Relaxed structures from a DFT study of an interstitial N2 molecule in amorphous In-Ga-Zn oxide (In:Ga:Zn = 5:1:6)

They can include metastable forms and reference structures, such as a clean host or a free molecule. Learned potentials proposed many of the starting structures, and made any amorphous part.

A periodic cell (Ga6In30N2O90Zn36), relaxed in r2SCAN:
164
Lattice="12.7773 0 0 0 12.7773 0 0 0 12.7773" pbc="T T T"
O 12.6 3.976 0.055
In 2.005 4.607 0.099
Zn 5.137 8.646 0.09
O 1.152 6.538 0.201
O 7.686 0.187 0.318
Zn 4.278 11.971 0.355
In 1.068 8.573 0.624
In 8.537 5.267 0.675
Zn 9.096 11.617 0.678
O 9.27 9.764 0.837
O 4.322 4.12 0.873
O 7.983 7.211 0.95
Zn 5.007 2.301 1.1
O 10.584 5.542 1.359
O 2.593 12.509 1.372
O 10.06 2 1.49
Zn 11.808 12.644 1.488
O 12.583 10.77 1.638
O 6.776 2.281 1.692
In 11.496 3.396 1.752
In 11.042 9.341 1.817
In 1.976 1.817 1.877
O 5.531 8.769 1.97
O 5.41 11.929 2.017
Zn 6.869 0.406 2.112
O 12.719 1.568 2.213
O 2.011 4.133 2.173
O 10.109 12.158 2.302
In 6.477 6.937 2.421
O 1.945 8.95 2.443
O 7.473 5.005 2.487
Ga 3.771 4.734 2.582
O 4.455 6.395 2.571
O 12.275 7.631 2.721
O 3.869 1.819 2.773
Zn 3.74 8.288 2.789
Ga 11.218 6.16 3.034
Zn 1.125 10.713 3.035
Zn 5.972 10.317 3.059
Zn 9.699 1.215 3.249
Zn 7.369 3.167 3.209
In 3.698 12.303 3.303
O 11.983 4.519 3.407
O 7.997 0.293 3.737
O 10.218 9.537 3.74
O 4.123 10.288 3.845
Zn 9.066 11.273 3.778
Zn 1.05 4.287 3.911
O 9.176 3.283 3.977
Zn 0.007 1.066 4.135
O 1.543 12.421 4.059
O 9.931 6.593 4.24
O 7.467 10.141 4.234
O 3.814 4.205 4.343
Zn 8.474 5.308 4.255
O 7.263 7.123 4.302
Zn 8.732 8.384 4.259
In 0.901 7.853 4.388
O 1.314 2.458 4.504
Ga 4.426 2.407 4.553
O 3.075 7.686 4.634
O 4.944 0.471 4.75
O 0.565 9.966 4.797
O 10.994 1.104 4.882
O 6.265 2.786 4.859
O 1.269 5.778 5.141
In 6.994 0.814 5.464
In 11.288 9.767 5.549
In 3.788 9.357 5.679
In 10.142 3.021 5.77
In 3.343 5.846 5.784
O 9.526 11.166 5.813
O 12.086 7.88 5.897
Zn 10.63 6.611 6.106
In 1.21 11.605 6.062
Ga 1.891 2.266 6.209
O 8.128 5.082 6.238
O 3.692 2.163 6.291
Zn 6.5 3.996 6.369
O 11.097 4.715 6.448
O 5.368 5.764 6.388
In 6.944 7.068 6.389
O 8.637 8.405 6.385
In 7.544 10.28 6.397
O 3.162 11.161 6.425
Zn 4.369 12.628 6.493
O 8.482 1.64 6.672
Zn 0.165 5.205 6.654
O 5.623 8.841 6.707
O 6.435 12.03 6.819
In 10.401 12.765 6.771
O 12.051 11.272 6.935
O 1.218 0.744 7.091
O 0.958 3.466 7.242
O 2.732 8.109 7.241
O 10.794 1.961 7.545
O 3.221 4.944 7.701
Zn 8.928 5.293 8.029
O 5.936 3.461 8.146
O 10.241 6.781 8.056
Zn 4.38 2.339 8.198
Zn 5.037 5.189 8.317
O 4.34 0.344 8.394
In 12.589 2.17 8.383
O 0.698 6.11 8.382
In 4.451 8.378 8.477
O 7.947 10.108 8.506
O 7.507 6.727 8.618
Ga 1.431 7.837 8.559
In 8.931 8.273 8.649
Zn 12.623 10.428 8.694
Zn 5.772 11.813 8.676
In 8.851 1.828 8.777
O 1.677 10.925 8.845
O 9.699 12.706 8.848
In 2.257 0.151 9.003
In 1.852 4.343 9.123
Zn 11.767 6.623 9.216
O 12.588 8.503 9.233
O 9.085 3.844 9.277
O 4.721 10.24 9.328
O 2.784 2.286 9.465
O 4.925 6.668 9.551
O 0.323 0.782 9.813
O 12.752 3.6 9.925
O 2.67 8.245 9.916
O 11.268 10.75 10.013
In 8.979 11.079 10.038
Zn 6.671 6.886 10.433
O 6.833 11.903 10.404
N 5.084 2.982 10.582
Zn 10.703 3.992 10.595
O 9.41 8.929 10.64
In 2.853 10.303 10.569
O 7.69 1.863 10.727
In 11.424 12.678 10.694
Zn 7.808 3.905 10.781
O 11.005 5.892 10.808
N 4.911 4.011 10.932
O 2.543 5.019 10.94
Zn 3.354 6.74 10.896
Zn 5.969 10.2 10.855
O 10.819 1.993 10.988
Zn 11.407 9.086 10.997
O 2.695 12.428 11.102
Zn 3.309 1.495 11.29
O 6.671 8.553 11.472
Ga 6.649 0.539 11.59
In 0.188 2.242 11.585
O 6.988 5.377 11.702
O 9.649 12.276 11.686
O 1.399 10.054 12.041
O 4.444 10.336 12.135
O 9.23 3.815 12.189
O 4.982 0.976 12.315
In 9.226 1.674 12.41
Zn 8.415 8.559 12.4
O 12.579 0.275 12.485
O 4.251 7 12.538
O 2.103 2.397 12.569
In 11.929 6.141 12.598
Zn 5.311 5.46 12.681
O 11.776 8.326 12.736
Zn 1.368 11.878 12.669

A periodic cell (Ga6In30N2O90Zn36), relaxed in HSE06:
164
Lattice="12.7773 0 0 0 12.7773 0 0 0 12.7773" pbc="T T T"
O 12.597 3.971 0.042
In 1.985 4.6 0.088
Zn 5.157 8.651 0.096
O 1.139 6.526 0.211
O 7.706 0.202 0.318
Zn 4.299 11.97 0.363
In 1.081 8.556 0.613
In 8.532 5.27 0.68
Zn 9.118 11.617 0.669
O 9.303 9.76 0.831
O 4.326 4.109 0.87
O 7.952 7.198 0.937
Zn 5.012 2.294 1.101
O 10.58 5.563 1.338
O 2.607 12.513 1.376
O 10.06 2.028 1.496
Zn 11.822 12.637 1.496
O 6.761 2.269 1.726
In 11.511 3.395 1.73
O 12.576 10.771 1.66
In 11.058 9.339 1.823
In 1.982 1.809 1.857
O 5.524 8.755 1.987
O 5.417 11.928 2.031
Zn 6.884 0.399 2.122
O 12.735 1.573 2.206
O 2.015 4.127 2.154
O 10.104 12.179 2.297
In 6.484 6.935 2.435
O 1.943 8.925 2.425
O 7.485 5.011 2.49
Ga 3.771 4.721 2.569
O 4.47 6.375 2.558
O 12.267 7.632 2.731
O 3.85 1.814 2.78
Zn 3.731 8.257 2.789
Ga 11.208 6.162 3.019
Zn 1.142 10.689 3.034
Zn 5.955 10.304 3.079
Zn 7.364 3.178 3.222
Zn 9.697 1.227 3.251
In 3.708 12.311 3.303
O 11.984 4.526 3.362
O 10.228 9.546 3.739
O 8.002 0.302 3.76
Zn 9.076 11.282 3.786
Zn 1.043 4.284 3.891
O 4.107 10.299 3.857
O 9.16 3.286 4.019
Zn 0.014 1.075 4.128
O 1.546 12.414 4.058
O 9.931 6.595 4.231
O 7.47 10.154 4.243
O 3.811 4.203 4.328
Zn 8.479 5.313 4.274
O 7.261 7.135 4.302
Zn 8.735 8.395 4.279
In 0.887 7.842 4.394
O 1.288 2.472 4.53
Ga 4.418 2.404 4.555
O 3.055 7.678 4.641
O 4.942 0.474 4.756
O 0.578 9.954 4.797
O 10.998 1.104 4.888
O 6.253 2.784 4.872
O 1.262 5.771 5.132
In 6.997 0.828 5.473
In 11.307 9.775 5.532
In 3.77 9.347 5.675
In 10.158 3.002 5.776
In 3.331 5.829 5.764
O 9.55 11.164 5.821
O 12.069 7.888 5.882
In 1.215 11.608 6.045
Zn 10.63 6.599 6.102
Ga 1.88 2.261 6.22
O 3.676 2.171 6.279
O 8.096 5.12 6.251
Zn 6.481 4.015 6.367
O 11.107 4.703 6.416
O 5.341 5.785 6.375
In 6.917 7.082 6.381
O 8.596 8.413 6.392
In 7.558 10.297 6.394
O 3.146 11.143 6.421
Zn 4.373 12.591 6.484
O 8.482 1.644 6.689
Zn 0.177 5.185 6.663
O 5.592 8.839 6.706
O 6.444 12.034 6.812
In 10.415 12.757 6.773
O 12.068 11.269 6.918
O 1.223 0.732 7.095
O 0.955 3.449 7.268
O 2.711 8.137 7.253
O 10.812 1.946 7.54
O 3.182 4.967 7.689
Zn 8.887 5.308 8.045
O 10.217 6.787 8.049
O 5.901 3.478 8.135
Zn 4.371 2.324 8.176
Zn 4.999 5.202 8.297
O 4.331 0.331 8.378
In 12.592 2.156 8.395
O 0.689 6.107 8.391
In 4.426 8.387 8.469
O 7.978 10.126 8.491
O 7.493 6.746 8.629
Ga 1.425 7.83 8.568
In 8.909 8.275 8.643
Zn 12.634 10.436 8.695
Zn 5.77 11.813 8.678
In 8.869 1.828 8.776
O 9.708 12.714 8.838
O 1.685 10.935 8.876
In 2.26 0.149 9.007
In 1.849 4.339 9.13
Zn 11.749 6.634 9.199
O 12.584 8.507 9.226
O 9.09 3.838 9.274
O 4.722 10.23 9.332
O 2.79 2.278 9.468
O 4.913 6.684 9.534
O 0.318 0.777 9.818
O 12.758 3.579 9.928
O 2.66 8.247 9.921
O 11.283 10.77 10.019
In 9 11.086 10.02
Zn 6.647 6.887 10.444
O 6.843 11.902 10.402
N 5.13 2.978 10.563
Zn 10.707 3.993 10.603
O 9.413 8.941 10.617
In 2.861 10.3 10.576
O 7.712 1.855 10.725
In 11.431 12.68 10.716
Zn 7.817 3.899 10.787
O 11.028 5.891 10.808
N 4.918 3.981 10.936
O 2.53 5.021 10.941
Zn 3.359 6.738 10.891
Zn 5.969 10.203 10.852
O 10.829 1.991 11.017
Zn 11.402 9.089 10.989
O 2.699 12.423 11.098
Zn 3.309 1.484 11.294
O 6.684 8.564 11.473
Ga 6.673 0.535 11.587
In 0.192 2.234 11.582
O 6.973 5.365 11.7
O 9.648 12.275 11.672
O 1.437 10.046 12.066
O 4.456 10.341 12.135
O 9.219 3.817 12.203
O 5.001 0.974 12.304
In 9.234 1.682 12.419
Zn 8.42 8.564 12.405
O 12.59 0.271 12.487
O 4.262 7.013 12.526
O 2.095 2.393 12.565
In 11.926 6.154 12.594
Zn 5.303 5.467 12.697
O 11.795 8.332 12.734
Zn 1.386 11.879 12.663
